Relaxed point defects in Zn2ScSbO6 (R3)

Each is one defect in a periodic cell, named by the atoms that it adds and removes. Nearby atoms may have rearranged, and its site needn't be the most stable one. Unless it was free, the lattice is the bulk crystal's, which may come from another functional.

One interstitial Sb atom (O48Sb9Sc8Zn16, charge +4, atomic moments summing to 0.8 μB), loosely relaxed in r2SCAN:
81
Lattice="-5.2301 -9.0588 0 -10.4602 0 0 -5.2301 -3.0196 -9.359" pbc="T T T"
Sb -10.441 -6.079 -8.976
Sb -18.263 -10.635 -8.874
Sb -13.069 -10.61 -8.882
Sb -15.676 -6.094 -8.857
Zn -10.389 -3.069 -8.863
O -11.495 -7.434 -7.973
O -8.755 -6.296 -7.955
O -11.326 -10.751 -7.935
O -13.787 -9.078 -7.899
O -16.645 -7.499 -7.88
O -5.999 -4.56 -7.865
O -13.995 -2.993 -7.87
O -8.559 -9.161 -7.817
O -14.056 -6.147 -7.758
O -11.058 -4.603 -7.765
O -16.633 -10.781 -7.743
O -8.706 -2.899 -7.704
Zn -10.479 -9.01 -7.594
Zn -12.953 -4.587 -7.353
Zn -7.902 -4.676 -7.309
Zn -15.656 -9.107 -7.241
Sc -5.213 -3.086 -6.71
Sc -13.096 -7.597 -6.545
Sc -7.791 -7.603 -6.534
Sc -10.47 -3.052 -6.26
O -11.986 -9.12 -5.611
O -9.649 -7.732 -5.617
O -14.863 -7.806 -5.487
O -12.347 -5.984 -5.472
O -7.115 -5.889 -5.501
O -9.336 -4.52 -5.49
O -12.315 -3.332 -5.476
O -14.954 -10.461 -5.431
O -17.26 -9.035 -5.426
O -9.725 -10.73 -5.194
O -14.819 -4.37 -5.121
O -6.76 -3.172 -5.113
Zn -15.722 -6.171 -4.882
Zn -10.443 -6.054 -4.891
Zn -12.965 -1.577 -4.856
Zn -13.114 -10.564 -4.832
Sb -10.448 -9.012 -4.442
Sb -15.683 -9.089 -4.188
Sb -12.997 -4.669 -4.179
Sb -7.908 -4.636 -4.167
Sb -5.216 -3.09 -3.621
O -13.977 -9.282 -3.204
O -8.884 -9.192 -3.168
O -11.173 -7.637 -3.181
O -5.897 -7.539 -3.202
O -14.024 -5.979 -3.168
O -8.853 -6.048 -3.212
O -11.299 -4.753 -3.223
O -8.577 -3.07 -3.174
O -11.459 -1.428 -3.207
O -6.196 -1.26 -3.177
O -6.237 -4.813 -3.111
O -3.193 -3.085 -3.137
Zn -13.106 -7.611 -2.593
Zn -7.762 -7.595 -2.601
Zn -10.475 -3.048 -2.533
Zn -10.45 -9.1 -1.796
Sc -5.179 -6.099 -1.749
Sc -10.432 -6.028 -1.743
Sc -7.911 -1.594 -1.747
Sc -2.557 -1.586 -1.738
O -7.136 -8.95 -0.811
O -14.556 -7.591 -0.808
O -12.22 -6.297 -0.764
O -7.045 -6.315 -0.828
O -4.475 -4.477 -0.772
O -9.669 -4.422 -0.756
O -11.967 -3.047 -0.805
O -6.808 -2.945 -0.76
O -9.672 -1.737 -0.772
O -12.223 -9.024 -0.725
O -9.492 -7.613 -0.702
O -4.366 -1.597 -0.716
Zn -15.707 -9.085 -0.312
Zn -13.058 -4.585 -0.189
Zn -7.778 -4.577 -0.235

O in place of one Zn atom (O49Sb8Sc8Zn15, charge +2), loosely relaxed in r2SCAN:
80
Lattice="-5.2301 -9.0588 0 -10.4602 0 0 -5.2301 -3.0196 -9.359" pbc="T T T"
Sb -10.45 -6.032 -8.857
Sb -18.228 -10.648 -8.772
Sb -13.047 -10.456 -8.778
Sb -15.736 -6.038 -8.839
O -16.505 -10.695 -7.886
O -8.587 -9.082 -7.918
O -16.7 -7.47 -7.874
O -14.01 -6.188 -7.866
O -8.759 -2.895 -7.927
O -13.839 -8.964 -7.837
O -11.449 -7.392 -7.824
O -8.774 -6.211 -7.84
O -5.975 -4.579 -7.767
O -11.145 -4.482 -7.848
O -11.463 -10.6 -7.68
O -13.937 -2.899 -7.737
Zn -10.449 -8.998 -7.21
Zn -13.037 -4.574 -7.212
Zn -7.867 -4.543 -7.222
Zn -15.699 -9.021 -7.135
Sc -7.845 -7.545 -6.461
Sc -5.219 -3.024 -6.541
Sc -13.07 -7.537 -6.413
Sc -10.44 -3.013 -6.439
O -17.23 -9.018 -5.464
O -9.639 -7.766 -5.462
O -9.387 -4.493 -5.478
O -7.025 -3.216 -5.469
O -14.937 -10.409 -5.427
O -9.718 -10.445 -5.443
O -12.04 -8.981 -5.372
O -14.879 -7.727 -5.428
O -12.32 -5.895 -5.418
O -7.125 -5.929 -5.414
O -14.598 -4.466 -5.445
O -12.2 -3.208 -5.398
Zn -18.292 -10.577 -4.881
Zn -15.684 -6.012 -4.909
Zn -13.056 -10.579 -4.821
Zn -10.438 -6.057 -4.834
Sb -10.438 -9.094 -4.184
Sb -15.693 -9.047 -4.159
Sb -13.066 -4.528 -4.165
Sb -7.85 -4.511 -4.206
O -8.737 -9.235 -3.171
O -11.102 -7.535 -3.152
O -6.006 -7.5 -3.189
O -14.066 -5.929 -3.164
O -8.853 -5.868 -3.172
O -6.175 -4.648 -3.176
O -8.558 -2.954 -3.221
O -11.431 -1.389 -3.165
O -6.202 -1.386 -3.158
O -14.012 -9.149 -3.114
O -11.388 -4.683 -3.113
O -3.334 -3.005 -3.142
Zn -13.002 -7.523 -2.671
Zn -7.914 -7.517 -2.715
Zn -10.44 -3.024 -2.536
Zn -5.239 -3 -2.535
Sc -5.319 -5.96 -1.868
Sc -10.464 -6.061 -1.764
Sc -2.601 -1.596 -1.834
Sc -7.833 -1.499 -1.783
O -9.208 -7.584 -0.856
O -9.669 -1.874 -0.902
O -6.657 -8.802 -0.777
O -12.436 -6.357 -0.848
O -4.519 -4.41 -0.763
O -6.77 -2.95 -0.766
O -4.371 -1.702 -0.769
O -12.355 -8.949 -0.721
O -15.054 -7.785 -0.736
O -6.993 -6.15 -0.686
O -9.759 -4.438 -0.715
O -12.057 -3.001 -0.743
O -5.354 -8.85 -0.307
Zn -10.399 -9.065 -0.14
Zn -13.104 -4.583 -0.142
Zn -7.862 -4.454 -0.077

O in place of one Zn atom (O49Sb8Sc8Zn15, charge -2), loosely relaxed in r2SCAN:
80
Lattice="-5.2301 -9.0588 0 -10.4602 0 0 -5.2301 -3.0196 -9.359" pbc="T T T"
Sb -13.044 -10.579 -8.859
Sb -10.466 -6.074 -8.858
Sb -15.71 -5.998 -8.869
Sb -18.198 -10.621 -8.79
O -8.551 -9.064 -7.855
O -14 -6.198 -7.851
O -16.546 -10.715 -7.767
O -13.784 -9.041 -7.819
O -16.664 -7.405 -7.818
O -11.43 -7.444 -7.821
O -8.786 -6.225 -7.834
O -5.978 -4.573 -7.771
O -11.152 -4.54 -7.813
O -13.947 -2.876 -7.757
O -8.811 -2.928 -7.841
O -11.487 -10.644 -7.699
Zn -15.666 -9.015 -7.254
Zn -10.438 -9.065 -7.214
Zn -13.063 -4.557 -7.212
Zn -7.86 -4.565 -7.209
Sc -5.243 -3.029 -6.603
Sc -13.076 -7.57 -6.455
Sc -7.834 -7.573 -6.448
Sc -10.433 -3.031 -6.423
O -9.754 -10.439 -5.468
O -17.248 -9.054 -5.471
O -14.874 -7.761 -5.464
O -7.133 -5.912 -5.458
O -14.615 -4.482 -5.476
O -14.94 -10.459 -5.403
O -12.057 -8.989 -5.375
O -9.656 -7.761 -5.45
O -12.331 -5.914 -5.428
O -9.401 -4.506 -5.422
O -12.227 -3.215 -5.417
O -7.012 -3.238 -5.437
Zn -18.337 -10.591 -4.818
Zn -10.458 -6.06 -4.778
Zn -15.694 -6.035 -4.833
Zn -7.829 -1.551 -4.793
Sb -15.706 -9.069 -4.182
Sb -10.474 -9.095 -4.181
Sb -7.834 -4.551 -4.171
Sb -13.084 -4.526 -4.182
O -6.027 -7.468 -3.34
O -14.004 -9.214 -3.18
O -8.789 -9.24 -3.198
O -11.168 -7.539 -3.155
O -8.82 -5.956 -3.173
O -14.063 -5.92 -3.208
O -6.157 -4.708 -3.161
O -8.543 -3.02 -3.165
O -3.352 -2.995 -3.177
O -11.453 -1.403 -3.19
O -6.215 -1.412 -3.155
O -11.398 -4.67 -3.143
Zn -13.064 -7.546 -2.679
Zn -7.858 -7.604 -2.502
Zn -5.242 -3.055 -2.523
Zn -10.433 -3.003 -2.5
Sc -5.304 -6.155 -1.753
Sc -10.452 -6.045 -1.737
Sc -7.893 -1.485 -1.717
Sc -2.58 -1.505 -1.75
O -14.247 -7.347 -0.955
O -7.327 -8.874 -0.858
O -5.115 -8.004 -0.909
O -7.108 -6.172 -0.755
O -9.626 -1.852 -0.847
O -4.403 -1.755 -0.766
O -12.26 -8.993 -0.664
O -9.465 -7.455 -0.677
O -9.774 -4.445 -0.706
O -4.519 -4.439 -0.749
O -12.063 -2.992 -0.733
O -6.79 -2.978 -0.75
O -12.152 -6.228 -0.649
Zn -13.095 -4.576 -0.136
Zn -7.899 -4.498 -0.121
Zn -5.138 -0.045 -0.121

O in place of one Zn atom (O49Sb8Sc8Zn15, charge -4), loosely relaxed in r2SCAN:
80
Lattice="-5.2301 -9.0588 0 -10.4602 0 0 -5.2301 -3.0196 -9.359" pbc="T T T"
O -10.915 -9.991 -9.088
Sb -18.293 -10.654 -8.92
Sb -12.847 -10.518 -8.893
Sb -15.71 -5.953 -8.857
Sb -10.45 -6.084 -8.847
Zn -15.672 -9.097 -8.272
O -8.502 -9.074 -7.873
O -13.724 -8.964 -7.921
O -8.833 -2.902 -7.897
O -16.66 -10.745 -7.781
O -16.605 -7.386 -7.802
O -11.421 -7.423 -7.796
O -8.765 -6.244 -7.82
O -14.007 -6.127 -7.837
O -11.134 -4.57 -7.782
O -6.024 -4.539 -7.769
O -14.02 -2.875 -7.787
Zn -10.456 -9.164 -7.368
Zn -13.045 -4.497 -7.25
Zn -7.913 -4.535 -7.218
O -11.899 -10.755 -7.122
Sc -13.128 -7.534 -6.475
Sc -5.226 -3.064 -6.536
Sc -10.439 -2.974 -6.497
Sc -7.761 -7.639 -6.45
O -9.631 -7.8 -5.459
O -14.595 -4.491 -5.463
O -9.334 -4.473 -5.49
Zn -12.981 -10.616 -5.433
O -14.902 -10.526 -5.395
O -9.749 -10.447 -5.446
O -17.27 -9.043 -5.358
O -7.092 -6.003 -5.383
O -12.289 -5.907 -5.428
O -12.225 -3.217 -5.445
O -12.107 -8.868 -5.274
O -14.807 -7.719 -5.346
O -6.927 -3.331 -5.293
Zn -10.391 -6.064 -4.953
Zn -18.329 -10.596 -4.795
Zn -15.661 -6.039 -4.687
Sb -15.653 -9.114 -4.217
Sb -10.489 -9.092 -4.172
Sb -13.049 -4.526 -4.189
Sb -7.817 -4.604 -4.137
O -8.921 -6.036 -3.335
O -14.009 -9.299 -3.171
O -8.803 -9.212 -3.161
O -14.036 -5.874 -3.2
O -3.331 -2.98 -3.198
O -11.44 -1.438 -3.2
O -11.199 -7.578 -3.091
O -5.896 -7.595 -3.149
O -6.123 -4.791 -3.125
O -11.389 -4.648 -3.129
O -6.134 -1.435 -3.111
O -8.54 -3.196 -3.009
Zn -13.13 -7.585 -2.774
Zn -7.807 -7.592 -2.586
Zn -5.224 -3.114 -2.54
Zn -10.431 -2.998 -2.498
Sc -10.415 -6.08 -1.835
Sc -7.856 -1.51 -1.814
Sc -2.579 -1.495 -1.755
Sc -5.296 -6.227 -1.565
O -14.173 -7.434 -1.109
O -7.402 -6.155 -1.138
O -7.293 -8.892 -0.854
O -9.619 -1.84 -0.851
O -4.487 -4.418 -0.768
O -12.064 -2.979 -0.724
O -6.762 -2.995 -0.744
O -4.367 -1.762 -0.733
O -12.231 -9.096 -0.63
O -9.513 -7.401 -0.555
O -9.813 -4.476 -0.643
O -11.985 -6.178 -0.519
Zn -7.892 -4.5 -0.23
Zn -13.082 -4.584 -0.124
Zn -5.103 -0.041 -0.122

O in place of one Zn atom (O49Sb8Sc8Zn15, charge +1, atomic moments summing to 0.9 μB), loosely relaxed in r2SCAN:
80
Lattice="-5.2301 -9.0588 0 -10.4602 0 0 -5.2301 -3.0196 -9.359" pbc="T T T"
Sb -10.449 -6.032 -8.861
Sb -18.257 -10.652 -8.788
Sb -13.031 -10.457 -8.781
Sb -15.724 -6.034 -8.85
O -16.525 -10.701 -7.895
O -8.58 -9.081 -7.912
O -16.702 -7.465 -7.874
O -14.008 -6.195 -7.858
O -11.149 -4.481 -7.854
O -8.762 -2.89 -7.922
O -13.838 -8.978 -7.823
O -11.441 -7.387 -7.822
O -8.776 -6.208 -7.839
O -5.965 -4.586 -7.764
O -11.464 -10.594 -7.67
O -13.941 -2.905 -7.736
Zn -15.705 -9.028 -7.158
Zn -10.445 -8.994 -7.206
Zn -13.042 -4.581 -7.217
Zn -7.856 -4.536 -7.247
Sc -5.23 -3.023 -6.556
Sc -7.837 -7.545 -6.462
Sc -13.074 -7.541 -6.428
Sc -10.438 -3.012 -6.446
O -17.23 -9.018 -5.462
O -9.636 -7.764 -5.459
O -9.392 -4.49 -5.48
O -7.018 -3.227 -5.472
O -14.937 -10.413 -5.429
O -9.721 -10.445 -5.439
O -12.041 -8.968 -5.366
O -14.879 -7.723 -5.428
O -12.324 -5.894 -5.42
O -7.125 -5.94 -5.407
O -14.601 -4.458 -5.438
O -12.193 -3.203 -5.391
Zn -18.296 -10.577 -4.876
Zn -15.685 -6.008 -4.898
Zn -13.047 -10.587 -4.846
Zn -10.439 -6.055 -4.831
Sb -10.441 -9.091 -4.182
Sb -15.69 -9.047 -4.157
Sb -13.066 -4.526 -4.164
Sb -7.85 -4.513 -4.21
O -8.74 -9.231 -3.167
O -6.002 -7.507 -3.177
O -14.07 -5.925 -3.162
O -8.855 -5.877 -3.177
O -6.172 -4.653 -3.176
O -8.55 -2.976 -3.213
O -11.428 -1.387 -3.167
O -6.2 -1.388 -3.156
O -14.02 -9.15 -3.114
O -11.111 -7.538 -3.148
O -11.398 -4.686 -3.109
O -3.329 -2.999 -3.138
Zn -13.014 -7.526 -2.672
Zn -7.909 -7.517 -2.683
Zn -10.431 -3.02 -2.544
Zn -5.238 -3.003 -2.536
Sc -5.324 -5.967 -1.854
Sc -10.465 -6.057 -1.761
Sc -2.586 -1.582 -1.825
Sc -7.852 -1.502 -1.789
O -9.637 -1.891 -0.882
O -6.69 -8.798 -0.767
O -9.213 -7.58 -0.848
O -12.439 -6.352 -0.848
O -4.512 -4.411 -0.761
O -6.76 -2.95 -0.775
O -4.363 -1.697 -0.764
O -12.357 -8.946 -0.734
O -15.037 -7.733 -0.706
O -7.001 -6.145 -0.694
O -9.769 -4.467 -0.706
O -12.061 -2.988 -0.735
O -5.337 -8.862 -0.352
Zn -10.402 -9.059 -0.142
Zn -13.093 -4.579 -0.136
Zn -7.872 -4.451 -0.104

O in place of one Zn atom (O49Sb8Sc8Zn15, charge -1, atomic moments summing to 0.9 μB), loosely relaxed in r2SCAN:
80
Lattice="-5.2301 -9.0588 0 -10.4602 0 0 -5.2301 -3.0196 -9.359" pbc="T T T"
Sb -13.073 -10.577 -8.868
Sb -10.463 -6.072 -8.855
Sb -15.711 -6.002 -8.872
Sb -18.164 -10.631 -8.756
O -8.53 -9.074 -7.86
O -14.002 -6.206 -7.853
O -16.518 -10.698 -7.759
O -11.434 -10.655 -7.806
O -13.775 -9.041 -7.819
O -16.67 -7.428 -7.845
O -11.426 -7.442 -7.823
O -8.779 -6.222 -7.841
O -5.979 -4.585 -7.769
O -11.149 -4.519 -7.836
O -13.93 -2.89 -7.761
O -8.813 -2.917 -7.833
Zn -10.43 -9.066 -7.22
Zn -15.649 -8.999 -7.226
Zn -13.052 -4.575 -7.214
Zn -7.862 -4.553 -7.23
Sc -5.237 -3.039 -6.611
Sc -13.066 -7.569 -6.457
Sc -7.828 -7.566 -6.451
Sc -10.425 -3.029 -6.414
O -9.755 -10.441 -5.488
O -14.869 -7.764 -5.455
O -9.652 -7.762 -5.47
O -14.608 -4.478 -5.471
O -7.007 -3.251 -5.456
O -14.918 -10.455 -5.382
O -17.235 -9.037 -5.448
O -12.053 -9.003 -5.394
O -12.337 -5.908 -5.432
O -7.109 -5.939 -5.422
O -9.388 -4.519 -5.438
O -12.224 -3.209 -5.417
Zn -15.667 -6.04 -4.875
Zn -18.335 -10.584 -4.823
Zn -10.459 -6.063 -4.797
Zn -7.805 -1.564 -4.795
Sb -15.689 -9.073 -4.164
Sb -10.466 -9.09 -4.199
Sb -7.836 -4.556 -4.179
Sb -13.077 -4.52 -4.178
O -8.786 -9.249 -3.213
O -11.147 -7.53 -3.181
O -5.971 -7.5 -3.235
O -8.808 -5.955 -3.162
O -14.061 -5.924 -3.183
O -6.146 -4.671 -3.167
O -8.538 -3.015 -3.18
O -3.349 -2.996 -3.178
O -11.441 -1.399 -3.175
O -6.227 -1.394 -3.171
O -14.018 -9.161 -3.11
O -11.393 -4.672 -3.149
Zn -13.027 -7.521 -2.671
Zn -7.861 -7.618 -2.527
Zn -10.432 -3.004 -2.506
Zn -5.234 -3.003 -2.536
Sc -10.461 -6.041 -1.75
Sc -5.351 -6.039 -1.816
Sc -2.578 -1.518 -1.756
Sc -7.895 -1.501 -1.725
O -7.373 -8.874 -0.864
O -14.465 -7.358 -0.804
O -7.086 -6.178 -0.758
O -9.634 -1.842 -0.847
O -4.418 -1.761 -0.784
O -12.296 -8.957 -0.697
O -5.133 -8.1 -0.712
O -9.502 -7.442 -0.657
O -12.265 -6.285 -0.744
O -4.522 -4.451 -0.744
O -9.774 -4.448 -0.713
O -12.061 -3.004 -0.737
O -6.789 -2.98 -0.748
Zn -13.089 -4.58 -0.132
Zn -7.896 -4.499 -0.113
Zn -5.15 -0.058 -0.143

O in place of one Zn atom (O49Sb8Sc8Zn15, charge -3, atomic moments summing to 0.9 μB), loosely relaxed in r2SCAN:
80
Lattice="-5.2301 -9.0588 0 -10.4602 0 0 -5.2301 -3.0196 -9.359" pbc="T T T"
O -11.104 -9.738 -9.196
Sb -18.302 -10.66 -8.903
Sb -12.941 -10.577 -8.863
Sb -10.441 -6.07 -8.851
Sb -15.717 -5.964 -8.861
Zn -15.682 -9.084 -8.227
O -8.568 -9.099 -7.867
O -13.725 -9.002 -7.895
O -8.828 -2.924 -7.865
O -16.656 -10.747 -7.785
O -16.634 -7.395 -7.807
O -11.43 -7.39 -7.789
O -8.766 -6.255 -7.822
O -14.004 -6.151 -7.845
O -6.013 -4.56 -7.759
O -11.134 -4.547 -7.8
O -14.024 -2.896 -7.788
Zn -10.493 -9.139 -7.328
Zn -13.038 -4.52 -7.251
O -11.795 -10.782 -7.231
Zn -7.899 -4.569 -7.187
Sc -13.121 -7.528 -6.456
Sc -5.198 -3.1 -6.514
Sc -10.452 -2.987 -6.471
Sc -7.779 -7.652 -6.443
Zn -12.959 -10.624 -5.477
O -9.358 -4.493 -5.458
O -14.883 -10.524 -5.408
O -9.748 -10.466 -5.432
O -17.264 -9.049 -5.362
O -9.625 -7.799 -5.436
O -14.808 -7.721 -5.362
O -7.114 -6.002 -5.39
O -12.293 -5.913 -5.418
O -14.586 -4.519 -5.448
O -12.231 -3.226 -5.44
O -12.064 -8.904 -5.34
O -6.956 -3.338 -5.343
Zn -10.403 -6.078 -4.93
Zn -18.326 -10.601 -4.792
Zn -15.677 -6.052 -4.739
Sb -15.638 -9.116 -4.226
Sb -10.483 -9.104 -4.168
Sb -13.042 -4.534 -4.175
Sb -7.824 -4.6 -4.138
O -8.861 -6.041 -3.252
O -13.997 -9.286 -3.178
O -8.799 -9.228 -3.153
O -5.885 -7.576 -3.174
O -14.008 -5.884 -3.165
O -6.098 -4.766 -3.173
O -3.314 -2.985 -3.187
O -11.429 -1.426 -3.2
O -11.203 -7.577 -3.106
O -11.366 -4.659 -3.137
O -6.141 -1.436 -3.115
O -8.535 -3.19 -3.017
Zn -13.129 -7.601 -2.695
Zn -7.776 -7.627 -2.606
Zn -5.212 -3.091 -2.54
Zn -10.428 -2.992 -2.508
Sc -10.435 -6.074 -1.832
Sc -7.862 -1.517 -1.824
Sc -2.565 -1.494 -1.752
Sc -5.233 -6.159 -1.687
O -7.351 -6.093 -1.116
O -14.261 -7.452 -1.042
O -7.253 -8.855 -0.862
O -9.616 -1.863 -0.856
O -4.475 -4.392 -0.786
O -6.748 -2.979 -0.752
O -12.248 -9.063 -0.665
O -12.057 -2.985 -0.735
O -4.351 -1.74 -0.727
O -9.494 -7.412 -0.559
O -9.806 -4.51 -0.612
O -12.016 -6.191 -0.522
Zn -13.083 -4.575 -0.111
Zn -7.89 -4.449 -0.149
Zn -5.138 -0.046 -0.127

O in place of one Sc atom (O49Sb8Sc7Zn16, charge +1, atomic moments summing to 1.8 μB), loosely relaxed in r2SCAN:
80
Lattice="-5.2301 -9.0588 0 -10.4602 0 0 -5.2301 -3.0196 -9.359" pbc="T T T"
Zn -5.21 -3.009 -9.08
Sb -18.276 -10.568 -8.883
Sb -13.087 -10.547 -8.896
Sb -15.69 -6.056 -8.875
Sb -10.428 -6.01 -8.836
O -13.952 -2.918 -7.958
O -16.58 -10.71 -7.882
O -11.383 -10.687 -7.948
O -13.791 -9.015 -7.853
O -16.667 -7.442 -7.869
O -11.171 -4.475 -7.852
O -5.937 -4.506 -7.939
O -8.826 -2.885 -7.881
O -8.565 -9.043 -7.849
O -11.421 -7.393 -7.827
O -14.004 -6.179 -7.844
O -8.728 -6.122 -7.841
Zn -10.486 -9.088 -7.301
Zn -13.09 -4.49 -7.284
Zn -15.692 -9.066 -7.231
Zn -7.705 -4.392 -7.156
Sc -13.095 -7.546 -6.476
Sc -7.842 -7.528 -6.481
Sc -10.433 -3.029 -6.453
O -4.947 -2.989 -5.806
O -14.964 -10.381 -5.475
O -11.948 -9.091 -5.508
O -9.654 -7.884 -5.476
O -12.438 -5.828 -5.462
O -7.249 -3.25 -5.484
O -17.233 -8.976 -5.448
O -14.869 -7.661 -5.437
O -7.135 -5.896 -5.444
O -9.503 -4.532 -5.389
O -14.708 -4.218 -5.444
O -12.234 -3.191 -5.411
O -4.388 -1.809 -5.421
Zn -10.505 -6.108 -4.858
Zn -13.086 -10.59 -4.848
Zn -18.166 -10.548 -4.72
Zn -5.297 -6.013 -4.723
Sb -15.661 -9.017 -4.19
Sb -7.911 -4.549 -4.159
Sb -10.536 -9.026 -4.119
Sb -12.993 -4.478 -4.108
O -8.8 -9.268 -3.252
O -13.955 -9.189 -3.222
O -11.233 -7.451 -3.24
O -5.942 -7.5 -3.175
O -8.83 -5.984 -3.175
O -14.095 -5.857 -3.238
O -6.167 -4.675 -3.201
O -6.207 -1.432 -3.219
O -11.437 -1.347 -3.187
O -11.34 -4.657 -3.132
O -8.583 -2.992 -3.12
O -3.312 -2.987 -3.127
Zn -7.834 -7.604 -2.541
Zn -13.125 -7.509 -2.51
Zn -10.466 -2.954 -2.516
Zn -5.226 -3.047 -2.498
Sc -10.443 -6.019 -1.763
Sc -7.858 -1.478 -1.759
Sc -5.267 -6.047 -1.735
Sc -2.589 -1.498 -1.712
O -12.285 -8.87 -0.863
O -7.103 -8.879 -0.803
O -14.647 -7.536 -0.776
O -9.408 -7.505 -0.8
O -12.289 -6.21 -0.814
O -7.064 -6.179 -0.799
O -9.698 -4.379 -0.763
O -4.505 -4.383 -0.751
O -11.99 -3.005 -0.816
O -6.759 -2.928 -0.761
O -4.4 -1.687 -0.775
O -9.677 -1.644 -0.757
Zn -10.453 -9.056 -0.105
Zn -13.084 -4.519 -0.141
Zn -7.817 -4.482 -0.142

O in place of one Sc atom (O49Sb8Sc7Zn16, charge +3, atomic moments summing to 1.8 μB), loosely relaxed in r2SCAN:
80
Lattice="-5.2301 -9.0588 0 -10.4602 0 0 -5.2301 -3.0196 -9.359" pbc="T T T"
Zn -5.215 -3.023 -9.104
Sb -18.283 -10.558 -8.894
Sb -13.086 -10.545 -8.879
Sb -15.68 -6.075 -8.881
Sb -10.442 -6.024 -8.85
O -5.946 -4.509 -7.952
O -13.993 -2.961 -7.997
O -16.592 -10.712 -7.899
O -11.364 -10.698 -7.94
O -13.797 -9.024 -7.854
O -16.672 -7.448 -7.876
O -8.743 -6.17 -7.851
O -11.159 -4.475 -7.863
O -8.816 -2.893 -7.882
O -8.579 -9.083 -7.818
O -11.439 -7.396 -7.838
O -14.003 -6.184 -7.842
Zn -10.496 -9.065 -7.281
Zn -13.059 -4.523 -7.263
Zn -15.697 -9.062 -7.21
Zn -7.764 -4.49 -7.225
Sc -13.097 -7.552 -6.472
Sc -7.836 -7.551 -6.473
Sc -10.447 -3.002 -6.475
O -4.949 -3.066 -5.824
O -7.303 -3.224 -5.554
O -14.962 -10.393 -5.465
O -11.919 -9.11 -5.53
O -17.23 -9 -5.456
O -9.658 -7.859 -5.471
O -7.122 -5.872 -5.462
O -12.418 -5.823 -5.48
O -14.733 -4.248 -5.461
O -12.273 -3.212 -5.456
O -14.868 -7.687 -5.44
O -9.424 -4.48 -5.422
O -4.41 -1.925 -5.411
Zn -10.485 -6.074 -4.881
Zn -13.105 -10.546 -4.807
Zn -18.169 -10.558 -4.711
Zn -5.292 -6.054 -4.73
Sb -15.675 -9.025 -4.185
Sb -10.543 -8.984 -4.1
Sb -7.897 -4.588 -4.128
Sb -12.978 -4.493 -4.101
O -8.793 -9.28 -3.269
O -14.103 -5.869 -3.259
O -13.959 -9.201 -3.224
O -5.959 -7.5 -3.179
O -11.265 -7.429 -3.231
O -8.853 -6.011 -3.199
O -11.293 -4.666 -3.179
O -6.15 -4.652 -3.226
O -8.553 -2.996 -3.154
O -11.436 -1.365 -3.189
O -6.208 -1.424 -3.24
O -3.303 -3.002 -3.13
Zn -7.838 -7.608 -2.548
Zn -13.159 -7.519 -2.512
Zn -10.44 -2.965 -2.525
Zn -5.218 -3.018 -2.481
Sc -10.454 -6.029 -1.755
Sc -7.845 -1.481 -1.75
Sc -5.275 -6.037 -1.739
Sc -2.581 -1.532 -1.721
O -12.292 -8.859 -0.864
O -7.017 -8.897 -0.757
O -14.664 -7.565 -0.765
O -9.361 -7.56 -0.842
O -12.32 -6.204 -0.828
O -7.064 -6.196 -0.799
O -9.684 -4.382 -0.784
O -4.509 -4.396 -0.755
O -11.979 -3.016 -0.827
O -6.759 -2.934 -0.773
O -4.391 -1.701 -0.78
O -9.679 -1.649 -0.761
Zn -10.459 -9.073 -0.119
Zn -13.09 -4.503 -0.142
Zn -7.811 -4.487 -0.127

O in place of one Sc atom (O49Sb8Sc7Zn16, charge -1), loosely relaxed in r2SCAN:
80
Lattice="-5.2301 -9.0588 0 -10.4602 0 0 -5.2301 -3.0196 -9.359" pbc="T T T"
Zn -5.228 -3.017 -9.067
Sb -18.287 -10.57 -8.912
Sb -13.08 -10.542 -8.882
Sb -15.683 -6.052 -8.878
Sb -10.44 -6.01 -8.846
O -13.976 -2.883 -7.955
O -16.596 -10.731 -7.891
O -11.427 -10.661 -7.917
O -13.807 -9.003 -7.854
O -8.549 -9.017 -7.892
O -16.662 -7.463 -7.879
O -5.921 -4.565 -7.911
O -8.843 -2.888 -7.895
O -11.408 -7.41 -7.834
O -13.985 -6.181 -7.848
O -8.747 -6.121 -7.84
O -11.2 -4.487 -7.85
Zn -15.705 -9.092 -7.255
Zn -10.455 -9.135 -7.288
Zn -13.141 -4.46 -7.276
Zn -7.674 -4.389 -7.177
Sc -13.086 -7.546 -6.479
Sc -7.83 -7.515 -6.505
Sc -10.414 -3.059 -6.451
O -9.601 -10.653 -5.458
O -14.978 -10.365 -5.498
O -17.235 -8.961 -5.456
O -11.978 -9.049 -5.479
O -9.635 -7.897 -5.5
O -12.445 -5.843 -5.451
O -14.604 -4.189 -5.467
O -7.35 -3.262 -5.509
O -14.863 -7.636 -5.426
O -7.129 -5.915 -5.439
O -9.569 -4.588 -5.374
O -12.184 -3.175 -5.388
O -5.023 -2.978 -5.331
Zn -13.078 -10.583 -4.897
Zn -10.531 -6.173 -4.852
Zn -5.266 -5.953 -4.763
Zn -18.185 -10.538 -4.744
Sb -10.484 -9.1 -4.166
Sb -15.668 -9.006 -4.205
Sb -7.935 -4.547 -4.192
Sb -13.001 -4.464 -4.12
O -11.195 -7.497 -3.258
O -13.965 -9.199 -3.235
O -8.779 -9.229 -3.197
O -5.937 -7.5 -3.175
O -8.822 -5.983 -3.176
O -14.074 -5.857 -3.22
O -6.175 -4.69 -3.226
O -6.205 -1.434 -3.205
O -11.435 -1.338 -3.194
O -11.362 -4.662 -3.111
O -8.594 -3.027 -3.106
O -3.31 -2.97 -3.118
Zn -5.241 -3.058 -2.557
Zn -7.821 -7.578 -2.533
Zn -13.107 -7.522 -2.541
Zn -10.472 -2.956 -2.51
Sc -10.432 -6.029 -1.776
Sc -7.878 -1.497 -1.775
Sc -5.25 -6.054 -1.747
Sc -2.587 -1.484 -1.713
O -12.287 -8.878 -0.875
O -7.099 -8.88 -0.793
O -14.614 -7.486 -0.816
O -9.403 -7.494 -0.788
O -12.248 -6.212 -0.811
O -7.062 -6.177 -0.809
O -4.505 -4.374 -0.768
O -11.999 -3.01 -0.822
O -6.76 -2.937 -0.769
O -9.642 -1.706 -0.789
O -4.397 -1.68 -0.763
O -9.705 -4.421 -0.74
Zn -13.083 -4.532 -0.154
Zn -10.454 -9.05 -0.114
Zn -7.821 -4.483 -0.14
